Relaxed surfaces of Ba11Ga9C60 (Cm)

Miller indices refer to the conventional cell with roughly a = 7.4 Å, b = 21.5 Å, c = 13.9 Å, beta = 90.0°. A slab's termination, or an adsorbate's site, needn't be the most stable one. Unless it was free, the lattice is the bulk crystal's, which may come from another functional.

A (001) slab (11 Ba, 60 C and 9 Ga atoms), relaxed in r2SCAN+rVV10 with the first 9 atoms held:
80
Lattice="7.4437 0 0 3.7218 10.7475 0 0 0 26.2094" pbc="T T F"
Ga 2.979 4.341 12.856
Ga 6.701 6.406 12.856
Ga 2.77 0 13.008
Ga 4.189 2.133 12.951
Ga 7.911 8.614 12.951
Ga 7.93 4.306 13.079
Ga 4.208 6.441 13.079
Ga 6.706 2.074 13.233
Ga 10.428 8.673 13.233
C 1.742 0.718 7.935
C 4.224 0.717 7.946
C 6.703 0.717 7.939
C 0.502 1.433 7.925
C 2.982 1.433 7.938
C 5.464 1.432 7.932
C 2.982 2.866 7.919
C 5.464 2.867 7.9
C 7.946 2.867 7.908
C 1.742 3.582 7.909
C 4.223 3.582 7.896
C 6.704 3.582 7.89
C 1.743 5.017 7.89
C 4.224 5.015 7.888
C 6.704 5.016 7.885
C 2.982 5.732 7.885
C 5.464 5.73 7.89
C 7.946 5.733 7.888
C 2.982 7.165 7.89
C 5.464 7.165 7.909
C 7.945 7.166 7.896
C 4.224 7.881 7.908
C 6.704 7.881 7.919
C 9.185 7.881 7.9
C 4.224 9.314 7.925
C 6.704 9.315 7.938
C 9.185 9.315 7.932
C 5.464 10.03 7.935
C 7.946 10.03 7.946
C 10.425 10.03 7.939
Ba 5.478 4.252 10.618
Ba 9.2 6.495 10.618
Ba 5.479 0 10.73
Ba 1.66 2.12 10.686
Ba 5.382 8.628 10.686
Ba 0.496 0 15.417
Ba 4.759 0 15.535
Ba 2.014 2.777 15.533
Ba 5.542 4.216 15.517
Ba 9.264 6.531 15.517
Ba 5.736 7.97 15.533
C 1.711 0.721 18.216
C 6.669 0.717 18.209
C 7.917 1.436 18.206
C 4.195 9.312 18.206
C 5.433 10.027 18.216
C 10.39 10.031 18.209
C 4.194 0.716 18.314
C 2.956 1.434 18.269
C 5.431 1.435 18.265
C 2.95 2.867 18.316
C 5.431 2.865 18.27
C 7.913 2.873 18.258
C 1.71 3.582 18.317
C 4.191 3.582 18.285
C 6.674 3.584 18.269
C 4.191 5.016 18.271
C 6.67 5.015 18.283
C 9.154 5.018 18.285
C 2.949 5.732 18.283
C 5.432 5.729 18.285
C 7.913 5.732 18.271
C 2.952 7.164 18.269
C 5.432 7.166 18.317
C 7.913 7.165 18.285
C 4.191 7.875 18.258
C 6.672 7.88 18.316
C 9.153 7.882 18.27
C 6.678 9.314 18.269
C 9.153 9.312 18.265
C 7.916 10.031 18.314

A (010) slab (22 Ba, 120 C and 18 Ga atoms), relaxed in r2SCAN+rVV10 with the first 84 atoms held:
160
Lattice="7.4437 0 0 -0.0055 13.5859 0 0 0 36.5817" pbc="T T F"
Ba 4.76 4.368 12.917
Ba 0.495 4.47 12.917
Ga 2.764 6.888 12.917
Ba 5.476 9.169 12.917
C 4.199 1.587 13.633
C 1.716 1.674 13.637
C 6.674 1.679 13.633
C 4.19 11.945 13.634
C 1.709 11.963 13.634
C 6.67 11.961 13.634
C 5.43 11.96 14.35
C 2.96 1.63 14.351
C 5.435 1.635 14.353
C 0.477 1.683 14.353
C 0.469 11.971 14.351
C 2.949 11.956 14.351
Ga 6.7 6.663 14.991
Ba 1.651 9.213 15.035
Ga 4.183 6.945 15.05
Ba 2.008 4.368 15.699
C 0.474 1.644 15.788
C 2.955 1.592 15.784
C 5.436 1.638 15.783
C 0.469 11.98 15.783
C 2.949 11.967 15.783
C 5.43 11.986 15.783
C 1.715 1.594 16.499
C 4.196 1.629 16.5
C 6.678 1.642 16.501
C 1.709 11.975 16.5
C 4.19 11.986 16.5
C 6.671 11.995 16.5
Ba 5.535 4.389 17.132
Ga 0.481 6.817 17.224
Ba 5.465 9.272 17.166
Ga 2.974 7.04 17.259
C 1.715 1.633 17.934
C 4.196 1.646 17.933
C 6.675 1.635 17.932
C 1.709 11.989 17.934
C 4.191 11.992 17.932
C 6.671 11.996 17.932
C 0.474 1.646 18.649
C 2.953 1.635 18.65
C 5.437 1.633 18.647
C 2.949 11.996 18.65
C 5.431 11.989 18.648
C 0.469 11.992 18.65
Ga 6.696 7.04 19.323
Ba 1.813 4.389 19.45
Ga 4.203 6.817 19.358
Ba 1.743 9.272 19.416
C 0.474 1.629 20.082
C 2.956 1.642 20.081
C 5.437 1.594 20.083
C 0.469 11.986 20.082
C 2.949 11.995 20.081
C 5.431 11.975 20.082
C 1.714 1.638 20.799
C 4.196 1.644 20.793
C 6.677 1.592 20.798
C 1.709 11.986 20.798
C 4.191 11.98 20.799
C 6.671 11.967 20.799
Ba 5.73 4.368 20.883
Ga 0.462 6.945 21.532
Ba 5.373 9.213 21.547
Ga 2.979 6.663 21.59
C 1.714 1.635 22.229
C 6.682 1.63 22.23
C 4.199 1.683 22.229
C 1.709 11.96 22.232
C 4.19 11.971 22.231
C 6.671 11.956 22.231
C 0.477 1.587 22.949
C 2.952 1.679 22.949
C 5.438 1.674 22.945
C 0.468 11.945 22.948
C 2.948 11.961 22.948
C 5.431 11.963 22.948
Ba 1.038 4.368 23.665
Ba 4.217 4.47 23.665
Ga 6.486 6.888 23.665
Ba 1.754 9.169 23.665
Ba 5.379 10.845 7.058
Ba 5.403 4.695 8.096
C 0.224 3.17 8.327
C 3.172 3.166 8.322
Ba 1.678 5.501 8.281
Ga 4.07 8.11 8.405
Ga 6.691 8.109 8.431
C 1.7 2.734 8.487
C 0.174 10.018 8.48
C 3.188 10.011 8.486
C 1.687 10.439 8.565
C 3.971 2.431 9.378
C 6.874 2.434 9.383
C 3.967 10.858 9.506
C 6.858 10.873 9.498
C 1.691 11.449 9.54
C 1.702 1.848 9.557
C 5.422 2.299 9.972
C 5.414 11.06 10.065
C 0.452 1.766 10.17
C 2.951 1.762 10.169
C 0.442 11.636 10.16
C 2.942 11.615 10.169
Ga 4.057 6.741 10.698
Ga 6.529 6.718 10.674
Ba 1.545 9.046 10.873
C 5.425 1.873 11.41
C 5.419 11.66 11.431
C 0.45 1.619 11.545
C 2.965 1.595 11.542
C 0.443 11.928 11.532
C 2.954 11.908 11.536
C 1.71 1.576 12.237
C 4.218 1.65 12.202
C 6.646 1.734 12.207
C 4.201 11.857 12.201
C 6.645 11.874 12.199
C 1.701 11.996 12.222
C 5.432 1.576 24.345
C 0.496 1.65 24.379
C 2.925 1.734 24.375
C 0.479 11.857 24.381
C 2.923 11.874 24.382
C 5.423 11.996 24.36
C 4.172 1.619 25.036
C 6.687 1.595 25.039
C 4.165 11.928 25.05
C 6.676 11.908 25.046
C 1.703 1.873 25.172
C 1.698 11.66 25.151
Ba 5.267 9.046 25.708
Ga 0.336 6.741 25.883
Ga 2.808 6.718 25.908
C 4.174 1.766 26.412
C 6.673 1.762 26.413
C 4.163 11.636 26.422
C 6.664 11.615 26.413
C 1.692 11.06 26.516
C 1.7 2.299 26.61
C 5.423 1.848 27.025
C 5.413 11.449 27.042
C 0.245 10.858 27.075
C 3.136 10.873 27.084
C 0.249 2.431 27.204
C 3.152 2.434 27.199
C 5.408 10.439 28.017
C 5.422 2.734 28.095
C 3.896 10.018 28.102
C 6.91 10.011 28.096
Ga 0.348 8.11 28.176
Ga 2.97 8.109 28.151
C 3.946 3.17 28.255
C 6.894 3.166 28.26
Ba 5.4 5.501 28.301
Ba 1.681 4.695 28.486
Ba 1.657 10.845 29.523

A (110) slab (33 Ba, 180 C and 27 Ga atoms), relaxed in r2SCAN+rVV10 with the first 53 atoms held:
240
Lattice="11.3737 0 0 -0.0018 13.5859 0 0 0 36.9247" pbc="T T F"
C 2.827 1.625 16.341
C 6.618 1.629 16.342
C 6.619 11.918 16.345
C 2.824 11.999 16.342
Ga 10.412 6.775 16.353
Ba 7.961 4.38 16.744
C 0.39 1.6 16.811
C 4.181 1.636 16.81
C 0.388 11.946 16.811
C 4.176 11.962 16.816
Ga 5.596 6.704 17.102
C 1.744 1.607 17.279
C 9.326 1.617 17.279
Ba 8.472 9.224 17.296
C 1.742 11.964 17.281
C 9.324 11.999 17.281
C 6.89 1.637 17.748
C 10.681 1.604 17.748
Ga 3.116 6.648 17.745
C 6.887 11.963 17.754
C 10.68 11.959 17.75
C 4.452 1.648 18.217
C 8.243 1.626 18.216
C 4.45 12.006 18.221
C 8.242 12 18.218
Ba 0.697 4.321 18.265
Ba 0.706 9.203 18.34
C 2.015 1.607 18.685
C 5.806 1.648 18.686
Ga 9.629 6.552 18.721
C 2.014 11.955 18.686
C 5.803 12.006 18.689
Ba 4.943 9.225 18.987
Ga 7.147 6.648 19.141
C 3.37 1.634 19.154
C 10.952 1.597 19.154
C 3.365 11.958 19.154
C 10.951 11.958 19.154
C 0.931 1.598 19.623
C 8.514 1.608 19.624
C 0.928 11.951 19.626
C 8.512 11.964 19.625
Ba 4.708 4.424 19.665
C 6.077 1.634 20.092
C 9.867 1.602 20.093
Ga 2.348 6.93 20.143
C 9.867 11.947 20.094
C 6.078 11.959 20.094
C 3.64 1.633 20.56
C 7.432 1.607 20.561
Ga 11.211 6.777 20.569
C 3.64 11.914 20.56
C 7.429 11.956 20.562
Ba 5.859 9.659 7.435
Ba 5.999 3.752 7.485
Ba 10.277 8.666 7.971
C 1.237 1.819 8.164
C 1.247 11.218 8.193
Ba 10.305 4.435 8.293
Ga 3.803 6.689 8.33
C 10.081 1.9 8.408
C 2.43 1.772 8.517
C 10.093 11.149 8.453
C 2.427 11.426 8.538
Ga 1.451 6.638 8.558
C 0.005 1.699 8.865
C 0.01 11.375 8.896
C 7.716 2.337 8.993
C 7.682 10.953 8.983
Ga 7.88 6.483 9.149
C 9.029 1.913 9.377
C 5.256 2.152 9.434
C 5.235 11.227 9.432
C 9.018 11.266 9.39
C 2.874 1.595 9.846
C 2.861 11.749 9.846
C 6.627 2.019 9.874
C 6.606 11.349 9.855
Ga 5.586 6.661 9.98
C 0.382 1.574 10.29
C 4.234 1.7 10.29
C 0.375 11.664 10.298
C 4.219 11.693 10.29
Ba 3.025 4.307 10.6
Ba 3.035 9.089 10.602
C 1.743 1.532 10.748
C 1.731 11.812 10.747
C 9.321 1.624 10.765
C 9.313 11.631 10.764
Ga 0.674 6.7 11.027
C 10.672 1.544 11.22
C 6.897 1.584 11.232
Ba 7.561 8.971 11.232
C 10.666 11.737 11.22
C 6.889 11.759 11.223
Ga 9.657 6.443 11.364
C 8.245 1.53 11.696
C 4.467 1.573 11.702
C 4.459 11.841 11.696
C 8.237 11.793 11.688
Ba 7.193 4.338 11.858
C 2.005 11.876 12.15
C 2.014 1.55 12.155
C 5.817 1.546 12.163
C 5.809 11.828 12.156
Ga 4.801 6.845 12.521
C 10.951 1.492 12.621
C 3.375 1.567 12.616
C 3.366 11.89 12.613
C 10.945 11.874 12.617
C 0.931 1.521 13.08
C 8.518 1.524 13.094
C 8.514 11.843 13.089
C 0.924 11.895 13.076
Ga 2.314 6.746 13.158
C 9.863 11.874 13.549
C 9.869 1.525 13.553
C 6.084 1.562 13.561
Ba 11.24 4.302 13.643
Ba 11.081 9.051 13.618
C 6.08 11.861 13.555
C 3.644 1.579 14.018
C 7.435 1.566 14.022
Ga 8.813 6.584 13.992
C 3.634 11.933 14.012
C 7.428 11.863 14.018
C 1.203 1.578 14.483
C 4.994 1.586 14.483
Ba 6.587 8.842 14.504
C 1.198 11.912 14.481
C 4.989 11.881 14.481
C 2.555 1.606 14.944
C 2.552 11.976 14.942
C 10.141 1.583 14.952
C 10.139 11.888 14.952
Ba 4.044 4.466 15.121
Ba 3.419 9.173 15.268
C 0.12 1.595 15.411
C 7.706 1.594 15.419
C 0.116 11.909 15.408
C 7.702 11.885 15.419
Ga 1.44 6.591 15.706
C 5.265 1.628 15.884
C 9.056 1.6 15.881
C 5.26 11.901 15.885
C 9.058 11.924 15.883
C 4.993 1.626 21.021
C 1.202 1.655 21.023
C 1.206 11.886 21.025
C 4.993 11.898 21.022
Ba 8.757 4.288 21.122
Ba 8.674 9.158 21.258
C 10.141 1.597 21.491
C 2.555 1.669 21.485
Ga 6.456 6.576 21.52
C 2.556 11.851 21.487
C 10.144 11.921 21.492
C 0.12 1.647 21.952
C 7.703 1.573 21.96
C 0.124 11.877 21.952
C 7.705 11.925 21.962
C 5.268 1.627 22.423
C 9.056 1.566 22.422
C 5.27 11.838 22.426
C 9.059 11.915 22.421
Ba 4.471 8.758 22.675
Ba 1.5 4.596 22.806
C 6.616 1.597 22.887
C 2.83 1.668 22.883
C 2.835 11.772 22.885
C 6.622 11.837 22.89
Ga 9.938 6.634 23.024
Ba 0.926 8.885 23.119
C 4.181 1.651 23.346
C 0.393 1.635 23.353
C 0.401 11.816 23.352
C 4.188 11.763 23.354
C 9.329 1.565 23.822
C 1.745 1.651 23.814
Ga 7.448 6.873 23.757
C 1.753 11.732 23.815
C 9.332 11.8 23.814
C 6.888 1.574 24.285
C 10.684 1.585 24.284
C 6.896 11.744 24.284
C 10.69 11.728 24.272
C 8.246 1.55 24.748
C 4.447 1.636 24.747
C 8.253 11.719 24.733
C 4.46 11.625 24.754
Ga 2.682 6.879 25.138
C 5.798 1.585 25.208
C 2.02 1.683 25.212
C 2.03 11.536 25.203
C 5.818 11.622 25.216
Ba 9.566 4.312 25.519
Ba 5.162 4.487 25.518
C 10.966 1.558 25.684
C 3.37 1.72 25.684
C 3.382 11.461 25.676
C 10.971 11.541 25.657
Ba 9.304 8.634 26.041
C 0.942 1.659 26.138
C 0.947 11.423 26.112
C 8.529 11.481 26.115
C 8.52 1.509 26.158
Ba 5.399 8.643 26.234
C 9.882 1.506 26.622
C 6.037 1.646 26.624
Ga 0.668 6.447 26.561
C 6.069 11.357 26.609
C 9.888 11.4 26.576
C 7.461 11.109 26.982
C 7.405 1.516 27.056
C 3.649 1.869 27.102
C 3.656 11.202 27.085
C 1.235 1.752 27.547
Ga 7.595 6.045 27.522
C 5.027 11.082 27.531
C 1.221 11.23 27.52
C 5.01 1.901 27.562
Ga 3.074 6.497 27.586
C 10.185 11.023 27.948
C 2.569 1.946 28.034
C 2.57 11.037 28.003
C 10.243 1.539 28.053
C 7.836 10.29 28.101
C 7.816 1.406 28.415
Ga 9.958 6.18 28.404
C 0.175 1.657 28.525
C 0.132 11.168 28.46
C 9.124 10.257 28.559
Ga 5.448 6.426 28.657
C 9.022 1.497 28.771
Ba 1.206 4.056 29.316
Ba 0.869 8.825 29.265
Ba 6.101 3.293 29.548
Ba 1.844 13.231 29.476
Ba 5.824 9.803 29.834
Ga 3.533 6.525 30.129
